Relaxed surfaces of Pt5P5S5Cl2H (Cc)

Miller indices refer to the conventional cell with roughly a = 47.1 Å, b = 5.6 Å, c = 5.7 Å, beta = 96.5°. A slab's termination, or an adsorbate's site, needn't be the most stable one. Unless it was free, the lattice is the bulk crystal's, which may come from another functional.

A (710) slab (12 Cl, 6 H, 30 P, 30 Pt and 30 S atoms), relaxed in r2SCAN with the first 54 atoms held:
108
Lattice="5.6642 0 0 3.615 30.5759 0 0 0 29.7071" pbc="T T F"
Pt 5.673 1.002 11.617
S 2.192 0.13 11.742
Cl 5.86 26.937 11.706
P 3.351 24.182 11.903
Pt 5.461 10.297 12.088
Pt 5.479 23.436 12.1
Cl 7.787 18.776 12.193
S 7.677 22.559 12.223
Pt 1.599 6.113 12.289
P 5.276 16.023 12.386
H 3.264 2.585 12.508
Pt 7.404 15.277 12.58
S 3.935 14.402 12.714
S 8.639 29.72 12.918
S 3.271 10.319 12.966
P 5.131 6.034 13.062
S 4.845 21.56 13.414
Cl 3.028 25.422 13.514
Pt 6.455 29.75 13.799
S 6.768 13.409 13.899
Cl 4.955 17.265 13.995
S 6.103 9.338 14.135
P 2.299 5.08 14.2
Pt 2.629 8.47 14.266
Pt 2.647 21.593 14.299
Pt 4.432 4.333 14.412
S 0.962 3.462 14.535
P 4.761 7.731 14.486
P 4.324 29.66 14.568
Pt 4.572 13.43 14.783
P 6.183 21.529 15.068
H 0.432 0.326 15.201
P 1.929 6.778 15.622
P 2.444 13.369 15.552
S 3.794 2.475 15.712
P 7.156 28.714 15.696
Pt 3.623 27.972 15.918
Cl 5.86 23.331 16.007
S 5.807 27.099 16.043
P 3.351 20.576 16.204
Pt 5.461 6.69 16.389
Pt 5.479 19.83 16.401
Cl 2.123 15.17 16.494
S 7.677 18.953 16.524
Pt 1.599 2.507 16.59
P 5.276 12.417 16.687
H 6.879 29.554 16.809
Pt 1.74 11.671 16.881
S 3.935 10.796 17.015
S 8.639 26.114 17.219
S 3.271 6.713 17.267
P 5.131 2.428 17.363
S 4.845 17.954 17.715
Cl 3.028 21.815 17.815
S 3.827 9.907 7.117
Pt 1.657 9.748 8.081
S 5.094 3.097 8.739
P 5.105 9.687 8.736
S 4.886 25.195 9.101
Pt 2.923 2.823 9.649
S 6.816 17.035 9.581
S 6.049 12.957 9.718
P 2.321 8.694 9.884
Pt 2.564 12.043 10.037
Pt 4.431 7.957 10.095
Pt 8.365 25.134 10.067
S 0.958 7.108 10.231
P 4.776 11.379 10.178
P 0.725 2.755 10.332
Pt 4.627 16.968 10.546
P 6.157 25.126 10.726
H 0.569 3.908 11.162
P 2.419 16.967 11.208
P 1.911 10.398 11.331
P 3.559 1.725 11.424
S 3.8 6.082 11.414
Pt 6.468 26.132 18.101
S 6.757 9.79 18.179
Cl 4.949 13.67 18.289
S 6.107 5.698 18.441
P 2.274 1.443 18.512
Pt 2.627 4.86 18.607
Pt 2.666 18.007 18.602
Pt 4.484 0.78 18.66
P 4.737 4.128 18.815
P 4.344 26.059 18.85
S 4.616 30.434 18.954
Pt 4.58 9.793 19.064
P 6.206 17.97 19.345
H 3.995 27.229 19.57
P 2.457 9.73 19.81
P 1.946 3.131 19.961
P 7.18 25.095 20.016
Pt 3.714 24.417 20.144
Cl 5.827 19.719 20.317
P 3.368 16.961 20.507
S 5.881 23.533 20.486
Pt 5.398 3.073 20.619
Pt 5.574 16.309 20.608
Cl 2.086 11.444 20.847
P 5.281 8.686 20.933
S 2.095 15.377 20.866
Pt 1.82 8.019 21.002
H 6.989 26.03 21.066
S 4.005 7.095 21.271
S 3.222 2.903 21.581
Cl 3.098 18.263 22.103
Cl 5.03 9.94 22.566

A (510) slab (12 Cl, 6 H, 30 P, 30 Pt and 30 S atoms), relaxed in r2SCAN with the first 56 atoms held:
108
Lattice="5.6642 0 0 3.615 27.3105 0 0 0 30.7594" pbc="T T F"
P 6.374 8.051 11.789
P 5.276 21.552 11.782
S 4.845 27.182 11.925
Pt 7.404 20.845 12.092
H 6.096 9.378 12.219
S 3.794 11.581 12.385
Pt 5.461 15.85 12.389
S 3.935 20.003 12.361
Pt 4.696 0.042 12.794
P 3.541 7.295 13.052
Pt 1.599 11.75 13.248
Cl 4.955 23.032 13.176
S 3.271 16.01 13.253
Pt 5.673 6.597 13.389
P 2.568 0.1 13.563
S 2.192 5.755 13.649
S 6.768 19.208 13.688
H 3.264 8.3 14.019
P 5.131 11.793 14.023
Cl 2.245 2.028 14.208
S 6.103 15.226 14.562
Pt 4.572 19.368 14.558
Pt 2.629 14.389 14.828
P 9.015 26.649 14.836
S 5.024 4.967 14.965
Pt 5.479 25.944 15.148
P 4.761 13.694 15.162
P 2.299 11.031 15.297
P 8.109 19.429 15.327
S 7.677 25.096 15.407
Pt 4.432 10.326 15.624
Pt 2.84 5.135 15.831
S 6.627 9.486 15.882
Cl 7.787 21.356 15.974
Cl 5.077 0.816 16.231
P 1.929 12.932 16.434
P 0.709 5.168 16.604
P 5.276 18.668 16.597
S 4.845 24.298 16.741
Pt 7.404 17.962 16.907
H 6.096 6.494 17.034
S 3.794 8.697 17.2
Pt 5.461 12.966 17.205
S 3.935 17.119 17.177
Pt 8.311 24.469 17.61
P 3.541 4.411 17.868
Cl 4.955 20.148 17.991
Pt 1.599 8.866 18.063
S 3.271 13.126 18.068
Pt 5.673 3.714 18.204
P 6.183 24.527 18.379
S 2.192 2.871 18.465
S 6.768 16.325 18.503
H 3.264 5.416 18.834
P 5.131 8.91 18.838
Cl 5.86 26.455 19.023
S 1.291 3.005 7.233
S 3.827 14.684 7.543
Pt 4.774 3.019 8.195
Pt 7.32 14.678 8.519
P 2.567 3.103 8.85
S 6.825 22.187 8.869
P 5.104 14.722 9.176
S 6.048 18.105 9.632
Cl 2.296 5.003 9.663
Pt 4.632 22.218 9.824
P 5.412 2.277 10.139
S 5.08 7.925 10.142
Pt 2.564 17.254 10.091
P 4.776 16.62 10.334
Pt 1.871 1.578 10.4
P 2.319 13.921 10.465
P 8.094 22.313 10.49
S 4.049 0.714 10.609
Pt 4.429 13.227 10.79
Pt 2.91 7.986 11.096
S 6.62 12.411 11.06
Cl 7.853 24.237 11.248
Cl 5.036 3.733 11.518
P 7.575 15.832 11.626
S 6.106 12.31 19.389
Pt 4.588 16.468 19.367
Pt 2.626 11.507 19.683
P 3.337 23.763 19.669
S 5.017 2.105 19.81
Pt 5.538 23.126 19.902
P 4.737 10.818 20.003
P 2.274 8.117 20.127
P 2.467 16.531 20.118
S 7.732 22.275 20.33
Pt 4.483 7.485 20.377
Pt 2.845 2.272 20.666
S 1.001 6.62 20.811
Cl 7.763 18.389 20.867
Cl 8.758 25.348 20.993
P 1.946 10.012 21.292
P 0.723 2.328 21.423
P 5.289 15.678 21.39
Pt 7.493 15.032 21.567
H 6.041 3.602 21.936
Pt 5.397 10.058 21.95
S 4.013 14.16 21.976
P 3.556 1.57 22.729
Cl 5.036 17.178 22.8
S 3.222 10.043 22.927
Pt 5.756 0.923 22.969
S 2.257 0.107 23.447
H 3.365 2.671 23.605
